Relaxed point defects in Cu2AlBSe4 (I-4)

Each is one defect in a periodic cell, named by the atoms that it adds and removes. Nearby atoms may have rearranged, and its site needn't be the most stable one. Unless it was free, the lattice is the bulk crystal's, which may come from another functional.

One B vacancy (Al8B7Cu16Se32, net moment 0.9 μB), relaxed in r2SCAN:
63
Lattice="-10.8484 0 0 0 -10.8484 0 16.2725 16.2725 10.4422" pbc="T T T"
Se -3.921 -6.637 1.429
Se 1.474 -6.617 1.407
Se -6.933 -4.197 1.35
Se -1.477 -4.22 1.433
Se -3.945 -1.192 1.35
Se 1.448 -1.169 1.434
Se -6.957 1.248 1.429
Se -1.504 1.228 1.407
Cu -5.439 -2.695 2.543
B -2.698 -5.416 2.621
B 2.706 -5.378 2.568
Cu -0.015 -2.695 2.595
B -2.736 -0.011 2.569
B 2.669 0.026 2.621
Cu -5.439 2.729 2.595
Cu -0.014 2.729 2.647
Se -3.937 -4.184 3.783
Se 1.511 -4.158 3.756
Se -1.54 -1.232 3.756
Se 3.908 -1.205 3.783
Se -3.957 1.212 3.76
Se 1.488 1.235 3.84
Se -1.517 4.224 3.84
Se 3.928 4.247 3.76
Cu -2.722 -2.711 5.202
Cu 2.693 -2.679 5.202
Al -0.112 0.034 5.234
Al 5.397 0.014 5.22
Cu -2.751 2.661 5.191
Cu 2.722 2.798 5.191
Al 0.083 5.425 5.234
Al 5.422 5.445 5.22
Se 4.181 1.532 6.624
Se 9.561 1.502 6.589
Se 6.638 3.927 6.624
Se 1.257 3.956 6.59
Se 9.624 6.934 6.613
Se 4.185 6.963 6.619
Se 6.634 9.344 6.619
Se 1.195 9.373 6.613
Cu 2.678 5.435 7.741
Cu 8.141 10.872 7.741
B 5.41 2.729 7.834
B 5.409 8.154 7.815
B 10.834 8.154 7.799
Cu 8.128 5.422 7.891
Cu 2.691 10.886 7.89
Se 4.19 3.939 9.019
Se 9.606 4.002 9.043
Se 6.6 6.93 9.013
Se 12.032 6.925 9.008
Se 4.219 9.378 9.013
Se 9.636 9.382 9.008
Se 12.061 12.306 9.043
Se 6.629 12.368 9.019
Cu 16.242 5.437 10.43
Cu 10.766 5.466 10.441
Al 13.549 8.142 10.412
Al 8.118 8.166 10.411
Cu 10.901 10.842 10.441
Cu 5.425 10.87 10.43
Al 13.53 13.48 10.398
Al 8.137 13.676 10.398
